Relaxed surfaces of Hf11N12 (R-3m)

Miller indices refer to the conventional cell with roughly a = 3.2 Å, c = 89.7 Å. A slab's termination, or an adsorbate's site, needn't be the most stable one. Unless it was free, the lattice is the bulk crystal's, which may come from another functional.

A (0001) slab (11 Hf and 12 N atoms), relaxed in r2SCAN+rVV10:
23
Lattice="3.2262 0 0 -1.6131 2.794 0 0 0 43.0613" pbc="T T F"
N 0 0 7.41
Hf 1.613 0.931 8.156
N 0 1.863 9.818
Hf 0 0 11.004
N 1.613 0.931 12.239
Hf 0 1.863 13.631
N 1.613 0.931 15.036
Hf 0 0 16.267
N 0 1.863 17.502
Hf 1.613 0.931 18.899
N 0 1.863 20.295
Hf 0 0 21.531
N 1.613 0.931 22.767
Hf 0 1.863 24.162
N 1.613 0.931 25.559
Hf 0 0 26.795
N 0 1.863 28.025
Hf 1.613 0.931 29.43
N 0 1.863 30.823
Hf 0 0 32.058
N 1.613 0.931 33.243
Hf 0 1.863 34.906
N 0 0 35.651

A (01-15) slab (44 Hf and 48 N atoms), relaxed in r2SCAN+rVV10:
92
Lattice="3.2262 0 0 1.6131 30.2202 0 0 0 29.3958" pbc="T T F"
Hf 1.613 20.845 7.919
N 3.226 19.355 8.331
N 3.226 22.101 8.824
Hf 1.613 18.033 9.094
N 1.613 12.778 9.323
Hf 3.226 1.094 9.482
N 3.226 16.573 9.496
Hf 1.613 14.793 9.826
N 3.226 29.819 9.933
Hf 1.613 23.081 9.981
N 1.613 2.399 10.333
Hf 3.226 12.065 10.387
Hf 3.226 20.371 10.455
Hf 1.613 28.522 10.744
N 3.226 14.226 10.887
N 3.226 24.245 10.966
N 1.613 18.816 11.07
N 1.613 10.157 11.301
N 3.226 27.101 11.349
Hf 3.226 3.418 11.472
N 1.613 21.634 11.534
Hf 3.226 17.418 11.786
Hf 1.613 0.733 12.002
Hf 1.613 25.55 11.972
Hf 3.226 9.01 12.077
N 1.613 4.626 12.447
N 3.226 12.263 12.439
N 1.613 16.164 12.508
Hf 3.226 22.769 12.637
N 1.613 29.425 12.657
N 1.613 7.51 12.827
Hf 3.226 14.406 12.943
N 3.226 2.021 13.057
Hf 1.613 19.924 13.146
Hf 1.613 11.544 13.424
Hf 3.226 28.013 13.371
Hf 3.226 5.946 13.457
N 1.613 23.887 13.652
N 3.226 18.38 13.808
N 1.613 13.737 13.932
N 3.226 9.759 14.016
N 1.613 26.643 14.037
Hf 1.613 3.177 14.134
N 3.226 21.169 14.242
Hf 1.613 17.062 14.585
Hf 3.226 0.349 14.67
Hf 3.226 25.136 14.726
Hf 1.613 8.423 14.811
N 3.226 4.315 15.154
Hf 1.613 22.307 15.262
N 3.226 15.725 15.38
N 3.226 29.062 15.358
N 1.613 11.748 15.464
N 3.226 7.105 15.588
N 1.613 1.597 15.744
Hf 3.226 19.538 15.939
Hf 1.613 13.941 15.972
Hf 1.613 27.692 16.025
Hf 1.613 5.56 16.25
N 3.226 23.464 16.338
Hf 3.226 11.078 16.453
N 1.613 17.975 16.568
N 3.226 26.28 16.738
Hf 3.226 2.715 16.758
N 1.613 9.32 16.888
N 1.613 20.859 16.949
N 3.226 13.221 16.957
Hf 3.226 16.475 17.319
Hf 1.613 24.752 17.394
Hf 3.226 30.155 17.424
Hf 3.226 8.067 17.61
N 1.613 3.85 17.861
Hf 3.226 22.066 17.923
N 1.613 28.604 18.047
N 1.613 15.327 18.095
N 1.613 6.668 18.326
N 3.226 1.239 18.43
N 3.226 11.258 18.509
Hf 3.226 27.183 18.652
Hf 3.226 5.113 18.941
Hf 3.226 13.419 19.009
N 1.613 23.085 19.063
Hf 1.613 2.403 19.415
N 1.613 25.886 19.463
Hf 1.613 10.692 19.57
N 3.226 8.911 19.9
Hf 3.226 24.391 19.914
N 1.613 12.706 20.073
Hf 1.613 7.451 20.302
N 3.226 3.384 20.572
N 3.226 6.13 21.065
Hf 1.613 4.64 21.477

A (0 1 -1 11) slab (44 Hf and 48 N atoms), relaxed in r2SCAN+rVV10:
92
Lattice="3.2262 0 0 1.6131 31.5679 0 0 0 27.3625" pbc="T T F"
N 1.613 0.25 8.036
Hf 1.613 19.013 8.269
N 1.613 10.823 8.394
N 3.226 17.472 8.439
Hf 3.226 1.168 8.958
Hf 1.613 16.064 9
Hf 3.226 30.08 9.147
Hf 1.613 12.734 9.229
N 3.226 14.548 9.172
Hf 3.226 9.948 9.325
N 3.226 20.125 9.338
N 1.613 28.528 9.333
N 1.613 7.876 9.941
Hf 3.226 27.089 9.928
N 1.613 2.232 10.231
N 3.226 11.987 10.169
N 1.613 25.576 10.222
N 1.613 31.16 10.349
Hf 3.226 6.621 10.518
Hf 1.613 21.112 10.51
Hf 3.226 18.201 10.699
Hf 3.226 23.985 10.717
N 1.613 5.015 11.02
N 1.613 16.517 11.061
Hf 3.226 3.38 11.414
N 3.226 9.793 11.38
Hf 1.613 0.534 11.625
Hf 3.226 15.017 11.573
Hf 1.613 29.266 11.636
N 1.613 19.284 11.923
N 3.226 21.964 11.876
N 1.613 13.653 12.045
N 3.226 27.614 11.958
Hf 1.613 8.916 12.229
Hf 3.226 11.83 12.227
Hf 1.613 26.118 12.443
N 3.226 7.051 12.552
N 3.226 1.438 12.832
N 3.226 24.616 12.797
N 3.226 30.284 12.94
Hf 1.613 5.594 13.113
N 1.613 11.004 13.087
Hf 3.226 20.187 13.143
Hf 1.613 22.984 13.188
Hf 1.613 17.27 13.272
N 3.226 4.156 13.664
N 3.226 15.624 13.699
Hf 1.613 2.511 14.091
Hf 1.613 14.186 14.25
Hf 3.226 28.364 14.174
Hf 1.613 31.161 14.22
N 1.613 8.777 14.275
N 1.613 21.064 14.423
N 3.226 18.342 14.53
N 1.613 26.733 14.566
N 3.226 12.73 14.811
Hf 3.226 25.231 14.92
Hf 3.226 7.951 15.136
Hf 1.613 10.865 15.134
N 1.613 6.128 15.318
N 1.613 0.496 15.44
N 1.613 23.734 15.405
N 1.613 29.384 15.487
Hf 1.613 19.247 15.737
Hf 3.226 22.083 15.726
Hf 3.226 4.764 15.79
Hf 3.226 16.401 15.949
N 3.226 9.988 15.983
N 1.613 3.264 16.302
N 1.613 14.765 16.343
Hf 1.613 27.364 16.646
Hf 3.226 1.58 16.664
Hf 3.226 13.159 16.845
Hf 3.226 30.236 16.853
N 3.226 20.189 17.013
N 1.613 17.548 17.131
N 3.226 25.773 17.141
N 3.226 7.794 17.193
N 1.613 11.905 17.421
Hf 1.613 24.259 17.435
Hf 3.226 9.833 18.038
N 3.226 22.82 18.029
N 1.613 31.223 18.025
Hf 1.613 7.047 18.133
N 3.226 5.233 18.19
Hf 1.613 21.268 18.215
Hf 1.613 3.716 18.362
Hf 3.226 18.613 18.404
N 3.226 2.309 18.923
N 1.613 8.958 18.968
Hf 1.613 0.768 19.093
N 1.613 19.531 19.327

A (01-12) slab (44 Hf and 48 N atoms), relaxed in r2SCAN+rVV10 with the first 38 atoms held:
92
Lattice="3.2262 0 0 0 29.9174 0 0 0 28.0669" pbc="T T F"
N 0 0.769 11.787
N 1.613 15.392 11.766
N 0 3.554 11.96
Hf 1.613 18.894 11.984
Hf 0 7.416 12.201
Hf 1.613 24.145 12.312
N 0 11.219 12.438
Hf 1.613 29.395 12.639
N 0 17.654 12.84
Hf 1.613 4.729 12.967
Hf 0 21.458 13.077
Hf 1.613 9.979 13.294
N 0 25.319 13.318
N 1.613 13.482 13.513
N 0 28.105 13.492
Hf 0 2.045 13.732
Hf 1.613 15.921 13.665
N 1.613 20.01 13.92
N 0 5.898 13.973
N 0 8.689 14.147
N 1.613 22.802 14.094
Hf 1.613 26.655 14.334
Hf 0 12.779 14.402
N 1.613 0.595 14.575
N 0 15.218 14.554
N 1.613 3.38 14.749
Hf 0 18.721 14.773
Hf 1.613 7.242 14.99
Hf 0 23.971 15.1
N 1.613 11.045 15.227
Hf 0 29.222 15.428
N 1.613 17.481 15.628
Hf 0 4.555 15.755
Hf 1.613 21.284 15.866
Hf 0 9.805 16.083
N 1.613 25.145 16.107
N 0 13.308 16.301
N 1.613 27.931 16.28
Hf 0 21.792 7.808
N 1.613 20.337 8.382
Hf 0 2.357 8.47
N 1.613 23.15 8.568
N 1.613 0.907 9.04
N 1.613 3.727 9.215
Hf 0 19.087 9.291
Hf 0 24.241 9.634
N 1.613 11.389 9.999
N 1.613 17.751 9.982
Hf 0 29.61 9.961
N 0 14.004 10.233
Hf 0 4.822 10.281
Hf 1.613 21.609 10.358
Hf 0 10.362 10.585
N 1.613 25.469 10.559
Hf 0 15.961 10.693
N 1.613 28.281 10.739
Hf 1.613 2.203 11.018
N 0 20.151 11.123
N 1.613 6.026 11.214
Hf 1.613 13.196 11.218
N 0 22.956 11.323
N 1.613 8.789 11.512
Hf 0 26.823 11.503
Hf 1.613 1.872 16.577
Hf 0 15.451 16.561
N 1.613 5.758 16.748
N 0 19.805 16.687
N 0 22.637 16.839
N 1.613 8.574 16.975
Hf 0 26.484 17.047
N 0 0.422 17.343
Hf 1.613 12.575 17.385
Hf 1.613 18.466 17.419
N 0 3.261 17.53
Hf 0 7.143 17.714
N 1.613 14.839 17.733
N 0 10.921 17.85
Hf 1.613 23.861 17.781
Hf 1.613 28.999 18.105
Hf 1.613 4.528 18.448
N 0 17.277 18.403
N 0 24.95 18.845
Hf 1.613 9.827 18.864
N 0 27.774 19.021
Hf 1.613 15.932 19.399
N 0 5.622 19.519
Hf 1.613 26.322 19.596
N 0 8.479 19.671
N 1.613 12.274 19.659
Hf 1.613 7.03 20.239
N 0 15.037 20.386
Hf 0 13.065 20.589

A (10-11) slab (44 Hf and 48 N atoms), relaxed in r2SCAN+rVV10 with the first 38 atoms held:
92
Lattice="3.2262 0 0 -1.6131 29.8738 0 0 0 27.2653" pbc="T T F"
Hf 1.613 27.303 11.387
N 1.613 23.445 11.508
N 1.613 20.649 11.595
Hf 1.613 16.554 11.723
N 1.613 14.111 11.799
Hf 1.613 10.603 11.908
Hf 1.613 5.346 12.072
Hf 1.613 0.087 12.236
Hf 0 24.702 12.4
Hf 0 19.445 12.564
Hf 0 13.494 12.75
N 0 15.937 12.674
N 0 9.399 12.878
N 0 6.603 12.965
Hf 0 2.745 13.085
N 1.613 28.756 13.206
N 1.613 25.966 13.293
Hf 1.613 22.098 13.413
N 1.613 18.29 13.532
N 1.613 11.845 13.733
Hf 1.613 8.037 13.852
N 1.613 4.169 13.973
N 1.613 1.379 14.06
Hf 0 27.39 14.18
N 0 23.532 14.3
N 0 20.736 14.388
Hf 0 16.641 14.515
N 0 14.198 14.592
Hf 0 10.691 14.701
Hf 0 5.433 14.865
Hf 0 0.174 15.029
Hf 1.613 24.789 15.193
Hf 1.613 19.532 15.357
Hf 1.613 13.581 15.543
N 1.613 16.024 15.466
N 1.613 9.486 15.67
N 1.613 6.69 15.758
Hf 1.613 2.832 15.878
Hf 0 2.56 7.824
Hf 1.613 21.981 8.142
N 1.613 17.735 8.272
N 1.613 3.992 8.436
N 1.613 1.17 8.529
N 1.613 11.791 8.556
N 0 23.414 8.738
Hf 0 16.698 8.897
N 0 20.617 8.852
N 0 14.649 9.14
Hf 0 10.761 9.213
Hf 0 5.178 9.397
Hf 0 0.048 9.564
Hf 1.613 19.291 9.63
Hf 1.613 13.548 9.75
Hf 1.613 24.556 9.716
N 1.613 6.492 10.193
N 1.613 9.312 10.193
Hf 1.613 2.646 10.375
N 0 25.869 10.549
N 0 28.675 10.457
N 0 18.066 10.711
Hf 0 22.001 10.694
Hf 0 7.94 11.018
N 0 11.78 11.021
N 0 4.072 11.201
N 0 1.291 11.286
N 0 28.844 15.979
N 0 26.063 16.065
N 0 18.355 16.245
Hf 0 22.196 16.247
Hf 0 8.134 16.571
N 0 12.07 16.554
N 0 4.266 16.717
N 0 1.46 16.808
Hf 1.613 27.489 16.89
N 1.613 20.823 17.073
N 1.613 23.643 17.072
Hf 1.613 5.579 17.55
Hf 1.613 16.588 17.515
Hf 1.613 10.844 17.636
Hf 1.613 0.214 17.702
Hf 0 24.957 17.869
N 0 15.487 18.126
Hf 0 19.374 18.053
N 0 9.518 18.413
Hf 0 13.437 18.369
N 0 6.722 18.527
N 1.613 18.344 18.709
N 1.613 28.965 18.736
N 1.613 26.143 18.829
N 1.613 12.4 18.994
Hf 1.613 8.155 19.123
Hf 0 27.575 19.441

A (01-18) slab (44 Hf and 48 N atoms), relaxed in r2SCAN+rVV10 with the first 39 atoms held:
92
Lattice="3.2262 0 0 0 30.7748 0 0 0 28.0218" pbc="T T F"
N 1.613 4.727 11.823
N 0 24.616 11.986
N 0 9.555 12.067
N 1.613 13.78 12.162
Hf 0 3.151 12.389
Hf 1.613 23.037 12.552
Hf 1.613 0.37 12.655
Hf 0 11.926 12.659
Hf 1.613 8.702 12.815
Hf 0 20.259 12.818
Hf 0 28.366 12.922
Hf 1.613 17.478 13.084
N 0 6.848 13.312
N 1.613 11.074 13.406
N 1.613 26.787 13.488
N 0 15.901 13.651
N 0 1.337 13.856
Hf 1.613 5.473 13.929
N 1.613 21.232 14.021
Hf 0 25.363 14.092
N 1.613 29.495 14.163
Hf 1.613 14.479 14.256
N 0 18.615 14.328
N 0 4.051 14.533
N 1.613 23.94 14.697
N 1.613 8.878 14.778
N 0 13.104 14.873
Hf 1.613 2.475 15.1
Hf 0 22.361 15.263
Hf 1.613 11.25 15.37
Hf 0 30.468 15.366
Hf 0 8.026 15.525
Hf 1.613 19.582 15.529
Hf 1.613 27.69 15.633
Hf 0 16.801 15.795
N 1.613 6.172 16.023
N 0 10.397 16.117
N 0 26.111 16.198
N 1.613 15.225 16.362
Hf 0 29.604 7.831
Hf 1.613 18.689 7.963
N 1.613 28.082 8.143
N 0 17.161 8.272
N 1.613 0.054 8.8
Hf 0 26.697 8.836
N 1.613 10.484 8.988
Hf 1.613 15.809 8.954
N 0 19.885 8.953
N 0 14.298 9.336
N 1.613 25.22 9.275
Hf 1.613 12.48 9.635
Hf 0 9.693 9.989
Hf 0 23.753 9.958
Hf 0 0.933 10.052
Hf 1.613 20.925 10.074
Hf 1.613 29.004 10.305
Hf 0 18.11 10.454
N 0 11.785 10.624
N 1.613 7.54 10.674
N 0 27.431 10.823
N 1.613 16.502 10.949
N 1.613 1.98 11.184
Hf 0 6.309 11.273
N 0 21.902 11.363
Hf 1.613 25.978 11.426
N 0 30.151 11.481
Hf 0 15.073 11.579
N 1.613 19.288 11.626
N 1.613 0.697 16.557
Hf 0 4.888 16.625
N 0 20.612 16.709
Hf 1.613 24.664 16.689
Hf 0 13.643 16.909
N 0 28.858 16.852
N 1.613 18 16.979
N 1.613 3.457 17.244
N 1.613 12.411 17.511
N 0 23.317 17.454
N 0 8.167 17.563
Hf 0 1.868 17.736
Hf 1.613 21.777 17.812
Hf 1.613 29.9 17.972
Hf 0 10.264 18.194
Hf 0 19.134 18.206
Hf 1.613 7.477 18.556
N 0 5.655 18.855
N 1.613 20.114 19.055
N 0 0.028 19.209
Hf 1.613 4.146 19.244
N 1.613 9.473 19.197
N 0 2.77 19.91
Hf 1.613 1.236 20.21

A (10-14) slab (44 Hf and 48 N atoms), relaxed in r2SCAN+rVV10 with the first 39 atoms held:
92
Lattice="3.2262 0 0 0 30.0908 0 0 0 28.0382" pbc="T T F"
Hf 0 13.051 11.714
Hf 1.613 4.875 11.795
Hf 0 27.02 11.848
N 1.613 17.899 12.047
N 0 8.985 12.221
N 0 23.189 12.326
Hf 1.613 29.745 12.446
N 0 6.21 12.567
N 0 20.414 12.672
N 1.613 11.5 12.846
Hf 0 2.379 13.045
Hf 1.613 24.524 13.098
Hf 0 16.348 13.179
Hf 1.613 7.719 13.317
N 0 13.923 13.482
N 0 28.635 13.523
Hf 1.613 19.304 13.749
N 1.613 3.88 13.796
Hf 0 10.44 13.916
N 0 25.865 13.869
N 1.613 1.11 14.142
N 1.613 15.822 14.183
Hf 0 22.026 14.348
Hf 1.613 13.397 14.486
Hf 0 5.221 14.568
Hf 1.613 27.366 14.62
N 0 18.245 14.82
N 1.613 9.331 14.993
N 1.613 23.535 15.098
Hf 0 0 15.219
N 1.613 6.556 15.34
N 1.613 20.76 15.445
N 0 11.846 15.618
Hf 1.613 2.725 15.817
Hf 0 24.87 15.87
Hf 1.613 16.694 15.952
Hf 0 8.065 16.09
N 1.613 14.269 16.254
N 1.613 28.981 16.296
Hf 0 1.738 7.839
N 1.613 3.22 8.315
N 1.613 0.411 8.642
Hf 0 21.438 9.103
Hf 0 4.537 9.169
N 1.613 22.91 9.571
N 0 17.168 9.683
N 1.613 5.932 9.792
Hf 0 29.476 9.79
N 1.613 20.139 9.93
Hf 1.613 2.044 10.355
N 0 11.342 10.426
Hf 1.613 16.2 10.401
Hf 0 24.137 10.44
Hf 0 7.328 10.672
Hf 0 18.897 10.829
N 1.613 28.304 10.792
N 0 3.531 11.045
Hf 1.613 10.292 11.032
N 1.613 14.252 11.053
N 1.613 25.519 11.147
N 0 0.772 11.393
Hf 1.613 21.683 11.652
Hf 0 19.645 16.497
N 0 4.259 16.551
N 1.613 26.213 16.62
Hf 1.613 10.857 16.701
N 0 1.445 16.883
N 0 16.123 17.132
Hf 1.613 5.643 17.231
Hf 1.613 22.365 17.167
Hf 0 27.706 17.314
Hf 0 13.959 17.364
N 1.613 18.507 17.512
N 0 9.705 17.749
N 0 23.879 17.847
Hf 1.613 0.285 17.883
N 0 6.902 18.14
N 0 21.042 18.143
N 1.613 12.443 18.471
Hf 1.613 25.271 18.517
Hf 1.613 8.414 18.682
Hf 0 16.861 19.049
N 0 29.344 19.014
Hf 1.613 19.704 19.193
N 0 26.539 19.367
N 1.613 15.62 19.575
Hf 0 10.974 19.693
Hf 1.613 28.024 19.846
N 0 18.714 19.991
N 1.613 9.806 20.18
Hf 1.613 13.638 20.242
N 0 12.71 20.938
